Relaxed point defects in Ga4SbAs3 (P-43m)

Each is one defect in a periodic cell, named by the atoms that it adds and removes. Nearby atoms may have rearranged, and its site needn't be the most stable one. Unless it was free, the lattice is the bulk crystal's, which may come from another functional.

Cl in place of one As atom (As17ClGa24Sb6), relaxed in r2SCAN+rVV10:
48
Lattice="-5.7645 -5.7645 5.7645 -5.7645 5.7645 5.7645 -5.7645 0 -11.5289" pbc="T T T"
Ga -7.204 -1.425 -10.022
Ga -10.068 -1.637 -7.188
Ga -7.62 1.31 -7.073
Ga -10.148 4.394 -7.101
Sb -5.612 0.118 -5.927
As -8.49 -2.893 -5.771
Sb -11.532 -0.097 -5.681
As -8.77 2.903 -5.678
Sb -11.402 -5.483 -5.452
Ga -7.072 -1.403 -4.417
Ga -10.066 1.452 -4.196
Ga -9.732 -3.851 -3.842
As -8.507 -0.012 -2.969
Cl -12.541 -2.903 -2.911
As -2.845 -0.015 -2.875
As -11.525 2.885 -2.868
Ga -9.727 -1.947 -1.962
Ga -9.928 4.277 -1.599
Ga -4.242 -1.548 -1.548
Ga -12.918 1.412 -1.472
Ga -7.196 1.489 -1.531
Sb -11.311 -0.291 -0.333
As -8.602 2.876 -0.051
As -8.49 -2.914 -0.028
Sb -5.728 -0.021 -0.03
Ga -12.903 -1.488 1.348
Ga -10.014 1.364 1.314
Ga -9.921 -4.238 1.458
Ga -7.219 -1.47 1.489
Ga -4.328 1.502 1.538
Ga -7.232 4.265 1.488
As -11.504 -2.902 2.791
As -14.228 -0.027 2.824
As -11.459 2.826 2.756
As -5.832 -2.904 2.92
As -3.026 -0.112 2.902
As -8.635 -0.003 2.852
As -5.783 2.915 2.972
Ga -10.066 -1.509 4.176
Ga -12.87 1.433 4.267
Ga -7.249 1.44 4.319
Ga -7.228 -4.332 4.361
As -8.771 -2.923 5.689
Sb -11.428 -0.034 5.788
As -8.601 2.909 5.782
Ga -7.679 -1.305 7.105
Ga -10.058 1.578 7.28
As -8.773 0.097 8.733

Cl in place of one As atom (As17ClGa24Sb6, charge -2), loosely relaxed in r2SCAN+rVV10:
48
Lattice="-5.7645 -5.7645 5.7645 -5.7645 5.7645 5.7645 -5.7645 0 -11.5289" pbc="T T T"
Ga -7.506 1.95 -7.684
Ga -10.117 -1.448 -7.143
Sb -5.873 0.297 -6.084
As -8.549 -2.798 -5.862
As -8.779 2.929 -5.771
Sb -11.666 -5.516 -5.52
Sb -11.721 -0.272 -5.449
Ga -7.181 -1.331 -4.457
Ga -10.094 1.44 -4.336
Ga -13.261 -1.92 -3.786
As -5.771 -2.847 -2.998
As -8.539 0.111 -2.956
As -11.478 2.955 -2.981
Cl -10.383 -2.895 -2.913
As -2.907 -0.03 -2.909
Ga -12.954 1.594 -1.612
Ga -7.228 -4.251 -1.532
Ga -4.304 -1.52 -1.519
Ga -7.241 1.562 -1.507
Ga -10.067 4.352 -1.518
Ga -9.735 -1.349 -1.41
Sb -11.593 -0.079 -0.097
Sb -5.847 -0.04 -0.033
As -8.712 2.88 -0.008
As -8.539 -2.887 0.065
Ga -14.793 0.601 0.577
Ga -10.041 -4.336 1.395
Ga -10.072 1.408 1.44
Ga -12.978 -1.618 1.522
Ga -1.589 -1.448 1.506
Ga -4.405 1.452 1.466
Ga -7.286 4.176 1.531
Ga -7.224 -1.509 1.575
As -11.427 -2.946 2.874
As -14.303 -0.091 2.922
As -8.674 -0.024 2.911
As -3.034 0.019 2.904
As -5.779 -2.891 2.961
As -5.826 2.807 2.976
Ga -7.351 -4.261 4.297
Ga -10.073 -1.489 4.292
Ga -7.273 1.356 4.418
Ga -4.507 4.447 4.439
As -8.77 -2.896 5.792
Sb -11.577 -0.016 5.793
As -8.699 2.861 5.781
Ga -10.085 1.472 7.295
As -8.744 0.03 8.739

Cl in place of one As atom (As17ClGa24Sb6, charge -4), loosely relaxed in r2SCAN+rVV10:
48
Lattice="-5.7645 -5.7645 5.7645 -5.7645 5.7645 5.7645 -5.7645 0 -11.5289" pbc="T T T"
Ga -7.027 1.657 -7.895
Ga -10.033 -1.535 -7.202
As -8.537 2.777 -5.968
Sb -5.936 0.032 -5.905
Sb -11.586 -0.15 -5.652
As -8.819 -3.022 -5.647
Ga -7.269 -1.569 -4.357
Ga -9.997 1.512 -4.371
Ga -12.877 -2.206 -4.291
Ga -4.369 1.383 -4.348
Ga -10.76 -3.891 -3.883
As -14.28 -0.133 -2.989
As -2.921 -0.122 -2.981
As -8.485 0.106 -2.93
As -11.511 2.84 -2.909
As -5.791 -2.841 -2.786
Cl -11.348 -1.587 -2.264
Ga -15.744 -1.462 -1.506
Ga -13.093 1.519 -1.502
Ga -7.147 1.567 -1.539
Ga -10.057 4.315 -1.51
Ga -4.271 -1.497 -1.446
Ga -9.593 -0.943 -1.009
As -8.633 -2.965 0.013
Sb -17.264 -0.011 0.001
Sb -5.81 -0.03 0.011
As -8.652 2.862 -0.035
Sb -11.576 0.204 0.229
Ga -13.142 -1.54 1.431
Ga -7.221 4.179 1.449
Ga -7.226 -1.614 1.505
Ga -4.266 1.396 1.482
Ga -9.999 1.603 1.647
As -14.565 0.037 2.74
As -11.502 -2.836 2.78
As -2.907 -0.141 2.845
As -5.761 -2.977 2.912
As -8.581 -0.016 2.878
As -5.717 2.841 2.88
Ga -7.301 -4.445 4.198
Ga -10.045 -1.505 4.183
Ga -13.083 1.376 4.187
Ga -7.15 1.413 4.311
As -8.771 -3.035 5.56
Sb -11.524 -0.037 5.732
As -8.649 2.798 5.726
Ga -7.246 4.211 7.184
Ga -9.989 1.4 7.293

Cl in place of one As atom (As17ClGa24Sb6, charge -3, atomic moments summing to 0.6 μB), loosely relaxed in r2SCAN+rVV10:
48
Lattice="-5.7645 -5.7645 5.7645 -5.7645 5.7645 5.7645 -5.7645 0 -11.5289" pbc="T T T"
Ga -7.404 1.944 -7.708
Sb -5.883 0.252 -6.047
As -8.567 -2.788 -5.853
As -8.756 2.919 -5.779
Sb -11.676 -5.534 -5.546
Sb -11.716 -0.216 -5.501
Ga -7.179 -1.346 -4.431
Ga -4.291 1.403 -4.355
Ga -10.091 1.467 -4.35
Ga -13.14 -1.888 -3.786
As -8.55 0.114 -2.955
As -11.498 2.949 -2.977
Cl -10.327 -2.899 -2.899
As -2.915 -0.052 -2.905
As -5.68 2.82 -2.9
Ga -12.999 1.598 -1.622
Ga -7.249 -4.268 -1.518
Ga -4.312 -1.541 -1.515
Ga -7.234 1.546 -1.504
Ga -10.081 4.326 -1.495
Ga -9.736 -1.34 -1.39
Sb -11.611 -0.065 -0.099
Sb -5.83 -0.041 -0.018
As -8.703 2.864 -0.003
As -8.551 -2.89 0.085
Ga -14.81 0.609 0.581
Ga -10.085 1.41 1.446
Ga -13.002 -1.612 1.516
Ga -1.605 -1.446 1.51
Ga -4.363 1.456 1.473
Ga -7.283 4.185 1.518
Ga -7.242 -1.491 1.583
As -11.557 2.893 2.787
As -14.33 -0.099 2.933
As -8.689 -0.013 2.92
As -3.028 0.005 2.928
As -5.807 2.831 2.948
As -5.821 -2.884 2.963
Ga -7.382 -4.263 4.295
Ga -10.077 -1.509 4.295
Ga -4.373 -1.453 4.363
Ga -7.242 1.38 4.38
Ga -4.469 4.449 4.427
As -8.746 -2.871 5.795
Sb -11.576 -0.015 5.791
As -8.697 2.848 5.772
Ga -10.112 1.498 7.304
As -8.75 0.047 8.695

Cl in place of one As atom (As17ClGa24Sb6, charge -1, atomic moments summing to 0.6 μB), relaxed in r2SCAN+rVV10:
48
Lattice="-5.7645 -5.7645 5.7645 -5.7645 5.7645 5.7645 -5.7645 0 -11.5289" pbc="T T T"
Ga -7.435 1.902 -7.741
Sb -5.884 0.244 -6.062
As -8.502 -2.854 -5.875
As -8.754 2.853 -5.807
Sb -11.712 -0.256 -5.486
Ga -9.663 -4.463 -4.495
Ga -7.12 -1.382 -4.422
Ga -4.302 1.411 -4.365
Ga -10.105 1.436 -4.334
Ga -13.237 -1.919 -3.841
As -8.503 0.106 -2.988
Cl -10.449 -2.833 -2.941
As -2.912 -0.037 -2.908
As -11.518 2.891 -2.928
Ga -12.993 1.466 -1.611
Ga -4.284 -1.524 -1.502
Ga -7.209 1.577 -1.537
Ga -10.083 4.324 -1.507
Ga -9.593 -1.296 -1.349
Sb -11.525 -0.086 -0.114
Sb -5.831 -0.028 -0.04
As -8.672 2.896 -0.035
As -8.52 -2.934 0.066
Sb -0.138 0.095 0.119
Ga -12.997 -1.629 1.39
Ga -10.041 1.437 1.432
Ga -4.369 1.435 1.482
Ga -7.268 4.214 1.524
Ga -7.224 -1.492 1.563
Ga -1.603 -1.48 1.585
As -11.458 -2.889 2.811
As -14.276 -0.115 2.849
As -11.51 2.889 2.795
As -5.81 -2.902 2.942
As -8.651 0.007 2.898
As -3.047 -0.032 2.948
As -5.8 2.832 2.967
Ga -12.957 1.479 4.222
Ga -7.373 -4.252 4.275
Ga -10.06 -1.483 4.252
Ga -4.387 -1.504 4.379
Ga -7.227 1.372 4.41
Ga -4.405 4.356 4.379
As -8.77 -2.907 5.752
Sb -11.547 -0.026 5.78
As -8.67 2.863 5.788
Ga -10.099 1.51 7.284
As -8.769 0.015 8.679

Cl in place of one As atom (As17ClGa24Sb6, charge +1, atomic moments summing to 0.5 μB), loosely relaxed in r2SCAN+rVV10:
48
Lattice="-5.7645 -5.7645 5.7645 -5.7645 5.7645 5.7645 -5.7645 0 -11.5289" pbc="T T T"
Ga -7.236 -1.478 -10.027
Ga -7.523 1.343 -7.127
Sb -5.667 0.062 -5.865
As -8.525 -2.867 -5.811
Sb -11.521 -0.069 -5.718
As -8.726 2.903 -5.729
Sb -11.498 -5.651 -5.64
Ga -7.134 -1.452 -4.355
Ga -9.786 -4.234 -4.234
Ga -10.057 1.472 -4.248
As -8.533 0.027 -2.967
Cl -12.149 -2.882 -2.878
As -2.85 -0.018 -2.886
As -11.509 2.887 -2.893
Ga -9.761 -1.525 -1.545
Ga -4.24 -1.517 -1.517
Ga -12.951 1.456 -1.523
Ga -7.205 1.501 -1.506
Ga -9.972 4.257 -1.546
Sb -11.443 -0.113 -0.132
As -8.527 -2.932 0.006
Sb -5.747 -0.026 -0.029
As -8.62 2.87 -0.027
Ga -12.937 -1.537 1.427
Ga -10.01 1.438 1.419
Ga -9.969 -4.271 1.48
Ga -7.218 -1.476 1.503
Ga -4.327 1.488 1.499
Ga -7.237 4.26 1.481
As -11.483 -2.906 2.839
As -11.476 2.866 2.817
As -5.784 -2.9 2.895
As -14.275 -0.055 2.868
As -2.976 -0.064 2.865
As -8.632 -0.008 2.866
As -5.781 2.879 2.918
Ga -10.043 -1.493 4.221
Ga -12.921 1.469 4.247
Ga -7.241 -4.293 4.287
Ga -4.294 -1.57 4.295
Ga -7.252 1.449 4.302
Ga -4.35 4.316 4.328
As -8.725 -2.93 5.713
Sb -11.481 -0.023 5.765
As -8.617 2.886 5.771
Ga -7.558 -1.361 7.129
Ga -10.053 1.529 7.248
As -8.734 0.051 8.698

Cl in place of one As atom (As35ClGa48Sb12, charge +2), relaxed in r2SCAN+rVV10:
96
Lattice="5.7645 11.5289 5.7645 5.7645 5.7645 -11.5289 -5.7645 11.5289 -5.7645" pbc="T T T"
As 2.886 11.52 -14.399
As 2.922 17.269 -14.358
Ga 4.27 13.004 -13.002
Ga 1.488 15.771 -13.021
As 2.888 14.401 -11.513
Sb 0.039 17.283 -11.514
As 2.927 20.133 -11.495
Ga 4.038 10.216 -10.219
Ga 1.456 13.035 -10.052
Ga 7.253 13.043 -10.018
Ga -1.512 15.799 -10.035
Ga 4.27 15.811 -10.036
Ga 1.486 18.795 -10.005
Ga 4.295 21.584 -10.01
Ga 7.254 24.545 -10.024
Cl 5.841 8.63 -8.633
As -2.896 11.533 -8.631
As 2.831 11.547 -8.599
As 0.001 14.425 -8.634
As 5.766 14.421 -8.64
As 2.887 17.291 -8.639
As 8.649 17.291 -8.636
As 0 20.167 -8.621
As 5.767 20.157 -8.637
As 2.874 23.046 -8.636
As 5.76 25.922 -8.632
Ga 1.43 10.027 -7.251
Ga -1.482 13.011 -7.263
Ga 4.279 13.045 -7.262
Ga 7.225 21.59 -7.268
Ga 1.499 15.811 -7.245
Ga 7.258 15.811 -7.247
Ga 4.269 18.789 -7.242
Ga 1.488 21.57 -7.237
Ga 4.262 24.544 -7.248
Ga 4.071 7.072 -7.082
Ga 7.452 10.176 -7.102
Sb 5.724 11.502 -5.772
As -2.857 14.436 -5.764
As 2.884 14.401 -5.758
As 8.637 14.399 -5.761
Sb 0.016 17.296 -5.751
Sb 5.752 17.278 -5.763
As 8.593 20.127 -5.781
As 2.88 20.174 -5.753
Sb 5.744 23.05 -5.754
As -2.897 8.645 -5.745
As 2.844 8.672 -5.743
Sb -0.009 11.531 -5.742
Sb 11.487 17.298 -5.737
Ga -4.108 12.882 -4.383
Ga 1.462 7.227 -4.263
Ga -1.48 10.014 -4.271
Ga 1.505 13.01 -4.271
Ga 7.254 13.001 -4.276
Ga -1.446 15.798 -4.266
Ga 4.266 15.804 -4.266
Ga 10.033 15.769 -4.256
Ga 1.499 18.793 -4.258
Ga 7.19 18.786 -4.26
Ga 4.251 21.577 -4.266
Ga 4.274 10.018 -4.24
As 2.885 5.763 -2.872
As 0.005 8.631 -2.858
As 2.891 11.519 -2.871
As 0.026 14.401 -2.878
As 5.755 14.39 -2.892
As -2.839 17.309 -2.902
As 2.882 17.288 -2.871
As 8.603 17.267 -2.916
As 0.004 20.184 -2.87
As 5.727 20.171 -2.872
Ga 1.488 4.253 -1.517
Ga 4.275 7.246 -1.473
Ga 1.503 10.031 -1.483
Ga -1.436 13.019 -1.481
Ga 4.276 13.016 -1.477
Ga 1.499 15.804 -1.484
Ga 7.226 15.777 -1.479
Ga -1.458 18.798 -1.462
Ga 4.251 18.783 -1.472
Ga 1.488 21.578 -1.473
Sb 0.045 5.749 0.012
As 2.889 8.635 0.015
Sb 0.019 11.509 0.015
Sb 5.764 11.524 0.012
As 2.884 14.405 0.006
As 8.642 14.404 0.003
Sb 0.016 17.281 0.015
Sb 5.749 17.282 -0.004
Ga 4.274 10.044 1.499
Ga 1.498 13.021 1.495
Ga 7.249 13.017 1.491
Ga 4.264 15.804 1.49
As 5.76 14.408 2.874
Ga 4.28 13.029 4.256

Cl in place of one As atom (As17ClGa24Sb6, charge +2), relaxed in HSE06:
48
Lattice="-5.7645 -5.7645 5.7645 -5.7645 5.7645 5.7645 -5.7645 0 -11.5289" pbc="T T T"
Ga -7.439 1.317 -7.103
As -8.596 -2.858 -5.794
Sb -11.493 -0.016 -5.776
Sb -5.69 0.002 -5.789
As -8.681 2.908 -5.756
Ga -9.86 -4.411 -4.41
Ga -7.186 -1.497 -4.299
Ga -10.051 1.479 -4.263
Cl -11.436 -2.93 -2.894
As -8.586 0.007 -2.94
As -2.873 -0.007 -2.895
As -11.521 2.883 -2.894
As -5.748 2.866 -2.895
Ga -7.186 -4.278 -1.512
Ga -4.253 -1.496 -1.502
Ga -12.988 1.482 -1.517
Ga -7.225 1.487 -1.489
Ga -10.011 4.244 -1.516
Ga -9.83 -1.369 -1.371
As -8.584 -2.927 0.002
Sb -11.539 -0.024 -0.024
Sb -5.752 -0.018 -0.018
Sb -0.047 0.012 0.01
As -8.632 2.868 -0.02
Ga -10.015 -4.267 1.497
Ga -12.984 -1.52 1.485
Ga -7.229 -1.48 1.487
Ga -10.008 1.465 1.461
Ga -4.325 1.493 1.49
Ga -7.257 4.271 1.474
As -2.919 -0.024 2.838
As -5.766 -2.895 2.867
As -14.354 -0.024 2.898
As -8.639 -0.019 2.869
As -11.486 2.87 2.853
As -5.79 2.878 2.887
Ga -7.254 -4.272 4.242
Ga -10.05 -1.482 4.247
Ga -4.287 -1.528 4.254
Ga -7.267 1.469 4.272
Ga -4.325 4.273 4.279
As -8.691 -2.93 5.732
Sb -11.518 -0.018 5.759
As -8.641 2.868 5.757
Ga -7.481 -1.319 7.067
Ga -10.052 1.494 7.228
Ga -7.258 4.245 7.25
As -8.693 0.017 8.684

Cl in place of one As atom (As17ClGa24Sb6, charge +1, atomic moments summing to 0.5 μB), relaxed in HSE06:
48
Lattice="-5.7645 -5.7645 5.7645 -5.7645 5.7645 5.7645 -5.7645 0 -11.5289" pbc="T T T"
Ga -7.231 -1.476 -10.037
Ga -7.519 1.349 -7.132
Sb -5.674 0.066 -5.87
As -8.528 -2.862 -5.814
Sb -11.525 -0.074 -5.713
As -8.727 2.898 -5.724
Sb -11.492 -5.653 -5.644
Ga -7.125 -1.457 -4.359
Ga -9.776 -4.25 -4.248
Ga -10.072 1.472 -4.249
As -8.534 0.025 -2.98
Cl -12.146 -2.876 -2.876
As -2.85 -0.016 -2.888
As -11.516 2.89 -2.889
Ga -9.746 -1.504 -1.523
Ga -4.241 -1.512 -1.513
Ga -12.948 1.452 -1.518
Ga -7.206 1.495 -1.508
Ga -9.98 4.26 -1.541
Sb -11.446 -0.112 -0.124
As -8.528 -2.941 0.008
Sb -5.746 -0.021 -0.027
As -8.618 2.872 -0.03
Ga -12.939 -1.536 1.426
Ga -10.011 1.435 1.413
Ga -9.979 -4.279 1.477
Ga -7.217 -1.474 1.498
Ga -4.324 1.486 1.5
Ga -7.234 4.264 1.477
As -11.488 -2.907 2.838
As -11.469 2.864 2.819
As -5.791 -2.902 2.894
As -14.275 -0.058 2.876
As -2.97 -0.069 2.866
As -8.633 -0.007 2.867
As -5.779 2.881 2.916
Ga -10.05 -1.491 4.221
Ga -12.914 1.467 4.248
Ga -7.24 -4.297 4.294
Ga -4.303 -1.567 4.294
Ga -7.243 1.447 4.303
Ga -4.348 4.316 4.331
As -8.725 -2.925 5.714
Sb -11.481 -0.021 5.764
As -8.618 2.883 5.768
Ga -7.555 -1.36 7.134
Ga -10.058 1.528 7.246
As -8.736 0.056 8.698

Cl in place of one As atom (As17ClGa24Sb6), relaxed in HSE06:
48
Lattice="-5.7645 -5.7645 5.7645 -5.7645 5.7645 5.7645 -5.7645 0 -11.5289" pbc="T T T"
Ga -7.192 -1.423 -10.031
Ga -10.069 -1.624 -7.186
Ga -7.616 1.311 -7.069
Ga -10.148 4.398 -7.096
Sb -5.627 0.105 -5.919
As -8.492 -2.897 -5.783
Sb -11.537 -0.09 -5.685
As -8.77 2.905 -5.671
Sb -11.389 -5.485 -5.452
Ga -7.085 -1.413 -4.411
Ga -10.073 1.45 -4.197
Ga -9.732 -3.855 -3.853
As -8.518 -0.012 -2.964
Cl -12.542 -2.903 -2.907
As -2.841 -0.008 -2.877
As -11.527 2.886 -2.863
Ga -9.731 -1.942 -1.953
Ga -9.933 4.281 -1.591
Ga -4.238 -1.54 -1.546
Ga -12.904 1.4 -1.463
Ga -7.196 1.485 -1.532
Sb -11.291 -0.292 -0.331
As -8.494 -2.911 -0.024
Sb -5.724 -0.019 -0.034
As -8.607 2.87 -0.049
Ga -12.893 -1.481 1.341
Ga -10.025 1.359 1.313
Ga -9.93 -4.245 1.45
Ga -7.214 -1.467 1.487
Ga -4.33 1.498 1.533
Ga -7.232 4.264 1.483
As -11.504 -2.902 2.789
As -14.237 -0.032 2.818
As -11.457 2.828 2.763
As -5.827 -2.902 2.923
As -3.016 -0.11 2.898
As -8.638 -0.003 2.851
As -5.779 2.919 2.969
Ga -10.069 -1.507 4.182
Ga -12.881 1.434 4.262
Ga -7.246 1.443 4.316
Ga -7.213 -4.338 4.367
As -8.765 -2.926 5.688
Sb -11.439 -0.029 5.782
As -8.602 2.908 5.784
Ga -7.673 -1.304 7.106
Ga -10.065 1.572 7.273
As -8.772 0.102 8.734

Cl in place of one As atom (As17ClGa24Sb6, charge -2), relaxed in HSE06:
48
Lattice="-5.7645 -5.7645 5.7645 -5.7645 5.7645 5.7645 -5.7645 0 -11.5289" pbc="T T T"
Ga -7.503 1.945 -7.687
Ga -10.122 -1.437 -7.135
Sb -5.882 0.298 -6.088
As -8.545 -2.789 -5.866
As -8.776 2.926 -5.774
Sb -11.668 -5.534 -5.537
Sb -11.738 -0.265 -5.456
Ga -7.175 -1.322 -4.462
Ga -10.102 1.433 -4.345
Ga -13.255 -1.91 -3.8
As -5.777 -2.842 -2.99
As -8.54 0.112 -2.955
As -11.48 2.95 -2.982
Cl -10.386 -2.894 -2.903
As -2.913 -0.026 -2.913
As -14.498 0.025 -2.786
Ga -12.947 1.584 -1.601
Ga -7.226 -4.259 -1.525
Ga -4.302 -1.52 -1.513
Ga -7.234 1.56 -1.506
Ga -10.079 4.355 -1.511
Ga -9.738 -1.351 -1.41
Sb -11.58 -0.075 -0.089
Sb -5.845 -0.041 -0.029
As -8.709 2.882 -0.011
As -8.541 -2.886 0.068
Ga -14.806 0.61 0.581
Ga -10.052 -4.337 1.387
Ga -10.074 1.419 1.445
Ga -12.982 -1.605 1.511
Ga -1.584 -1.449 1.501
Ga -4.395 1.449 1.466
Ga -7.286 4.18 1.531
Ga -7.221 -1.511 1.577
As -11.432 -2.938 2.865
As -14.311 -0.093 2.927
As -8.675 -0.023 2.911
As -3.025 0.013 2.904
As -5.775 -2.889 2.971
As -5.822 2.805 2.968
Ga -7.35 -4.266 4.298
Ga -10.075 -1.491 4.294
Ga -7.268 1.355 4.416
Ga -4.499 4.44 4.434
As -8.761 -2.894 5.79
Sb -11.578 -0.019 5.8
As -8.7 2.85 5.787
Ga -10.088 1.464 7.302

Cl in place of one As atom (As17ClGa24Sb6, charge -4), loosely relaxed in HSE06:
48
Lattice="-5.7645 -5.7645 5.7645 -5.7645 5.7645 5.7645 -5.7645 0 -11.5289" pbc="T T T"
Ga -7.028 1.65 -7.894
Ga -10.036 -1.539 -7.182
As -8.533 2.765 -5.951
Sb -5.95 0.025 -5.908
As -8.804 -3.039 -5.655
Sb -11.582 -0.138 -5.637
Ga -7.277 -1.566 -4.366
Ga -4.371 1.378 -4.368
Ga -10.003 1.518 -4.365
Ga -12.875 -2.203 -4.305
Ga -10.754 -3.896 -3.894
As -14.27 -0.124 -2.988
As -2.927 -0.114 -2.98
As -8.488 0.106 -2.931
As -11.52 2.854 -2.913
As -5.801 -2.838 -2.788
Cl -11.354 -1.588 -2.262
Ga -15.722 -1.465 -1.501
Ga -13.085 1.517 -1.501
Ga -7.156 1.572 -1.54
Ga -10.057 4.323 -1.515
Ga -4.271 -1.503 -1.442
Ga -9.605 -0.952 -1.022
As -8.618 -2.951 0.021
Sb -17.234 -0.014 0.002
Sb -5.808 -0.016 0.002
As -8.663 2.862 -0.029
Sb -11.574 0.197 0.224
Ga -13.143 -1.534 1.428
Ga -7.208 -1.603 1.513
Ga -4.253 1.391 1.48
Ga -7.223 4.18 1.452
Ga -10.012 1.597 1.644
As -14.561 0.035 2.729
As -11.506 -2.844 2.764
As -5.764 -2.988 2.93
As -2.915 -0.152 2.861
As -8.584 -0.014 2.876
As -5.705 2.842 2.877
Ga -7.301 -4.457 4.22
Ga -10.065 -1.498 4.178
Ga -13.088 1.372 4.188
Ga -7.138 1.407 4.311
As -8.788 -3.027 5.547
Sb -11.531 -0.023 5.742
As -8.642 2.786 5.728
Ga -7.249 4.228 7.176
Ga -9.99 1.396 7.3

Cl in place of one As atom (As17ClGa24Sb6, charge -3, atomic moments summing to 0.6 μB), relaxed in HSE06:
48
Lattice="-5.7645 -5.7645 5.7645 -5.7645 5.7645 5.7645 -5.7645 0 -11.5289" pbc="T T T"
Ga -7.393 1.926 -7.708
Sb -5.879 0.243 -6.042
As -8.571 -2.782 -5.856
As -8.751 2.923 -5.791
Sb -11.68 -5.553 -5.561
Sb -11.721 -0.199 -5.505
Ga -7.179 -1.344 -4.434
Ga -4.301 1.405 -4.355
Ga -10.089 1.47 -4.359
Ga -13.13 -1.879 -3.802
As -5.794 -2.865 -2.972
As -8.554 0.113 -2.954
As -11.501 2.943 -2.981
Cl -10.326 -2.9 -2.892
As -2.922 -0.052 -2.908
Ga -12.989 1.591 -1.604
Ga -7.25 -4.27 -1.515
Ga -4.311 -1.541 -1.505
Ga -7.234 1.547 -1.505
Ga -10.089 4.324 -1.494
Ga -9.742 -1.344 -1.391
Sb -11.606 -0.071 -0.091
Sb -5.831 -0.035 -0.02
As -8.701 2.869 -0.002
As -8.557 -2.891 0.087
Ga -14.824 0.617 0.586
Ga -10.089 1.416 1.445
Ga -13.01 -1.606 1.509
Ga -1.603 -1.445 1.51
Ga -4.357 1.454 1.469
Ga -7.279 4.187 1.52
Ga -7.239 -1.492 1.581
As -11.45 -2.934 2.862
As -14.336 -0.101 2.938
As -8.691 -0.014 2.916
As -3.026 -0.001 2.926
As -5.802 2.825 2.946
As -5.82 -2.883 2.969
Ga -7.377 -4.272 4.295
Ga -10.079 -1.507 4.3
Ga -4.378 -1.44 4.37
Ga -7.243 1.38 4.379
As -8.738 -2.874 5.788
Sb -11.581 -0.01 5.794
As -8.697 2.84 5.781
Ga -10.114 1.49 7.312
As -8.732 0.049 8.701
Ga -10.224 -1.314 10.183

Cl in place of one As atom (As17ClGa24Sb6, charge -1, atomic moments summing to 0.6 μB), relaxed in HSE06:
48
Lattice="-5.7645 -5.7645 5.7645 -5.7645 5.7645 5.7645 -5.7645 0 -11.5289" pbc="T T T"
Ga -7.423 1.891 -7.733
Sb -5.888 0.234 -6.055
As -8.511 -2.854 -5.874
As -8.752 2.849 -5.805
Sb -11.721 -0.243 -5.495
Ga -9.668 -4.465 -4.492
Ga -7.12 -1.382 -4.426
Ga -4.315 1.406 -4.366
Ga -10.114 1.432 -4.343
Ga -13.225 -1.905 -3.848
As -8.507 0.104 -2.991
Cl -10.443 -2.834 -2.936
As -2.914 -0.033 -2.907
As -11.523 2.888 -2.933
Ga -12.987 1.464 -1.601
Ga -4.283 -1.524 -1.498
Ga -7.205 1.563 -1.533
Ga -10.095 4.321 -1.503
Ga -9.601 -1.293 -1.346
Sb -11.521 -0.081 -0.103
Sb -5.824 -0.029 -0.035
As -8.665 2.898 -0.041
As -8.53 -2.937 0.066
Sb -0.125 0.089 0.11
Ga -12.998 -1.623 1.387
Ga -10.042 1.446 1.428
Ga -4.358 1.434 1.483
Ga -7.268 4.218 1.523
Ga -7.225 -1.493 1.557
Ga -1.596 -1.47 1.578
As -11.467 -2.887 2.813
As -11.514 2.893 2.798
As -5.813 -2.903 2.943
As -14.281 -0.118 2.855
As -8.654 0.008 2.89
As -3.041 -0.037 2.954
As -5.798 2.831 2.964
Ga -12.958 1.477 4.227
Ga -7.368 -4.257 4.284
Ga -10.061 -1.482 4.253
Ga -4.396 -1.496 4.381
Ga -7.227 1.371 4.406
Ga -4.391 4.353 4.369
As -8.765 -2.902 5.751
Sb -11.552 -0.029 5.78
As -8.663 2.863 5.79
Ga -10.102 1.508 7.28
As -8.76 0.025 8.674
